Relaxed crystal structures

Cu2GeSe3 (Cc), relaxed in HSE06:
{"group": "Cc", "cell": {"a": 6.808, "b": 11.921, "c": 6.817, "beta": 108.6}, "sites": [["Cu", "4a", 0, 0.0864, 0], ["Cu", "4a", 0.0151, 0.2528, 0.5042], ["Ge", "4a", 0.029, 0.4142, 0.0235], ["Se", "4a", 0.3874, 0.0813, 0.1403], ["Se", "4a", 0.3897, 0.2454, 0.6317], ["Se", "4a", 0.3921, 0.4156, 0.1256]]}

CeCuGeH (P-3m1), relaxed in HSE06:
{"group": "P-3m1", "cell": {"a": 4.241, "c": 8.353}, "sites": [["Ce", "1a", 0, 0, 0], ["Ce", "1b", 0, 0, 0.5], ["Cu", "2d", "1/3", "2/3", 0.2379], ["Ge", "2d", "1/3", "2/3", 0.7307], ["H", "2d", "1/3", "2/3", 0.0352]]}

Cu2GeTe2S (Imm2), relaxed in HSE06:
{"group": "Imm2", "cell": {"a": 4.108, "b": 12.333, "c": 5.677}, "sites": [["Cu", "4d", 0, 0.3514, 0], ["Ge", "2a", 0, 0, 0.0282], ["Te", "4d", 0, 0.1703, 0.7651], ["S", "2b", 0, 0.5, 0.7574]]}
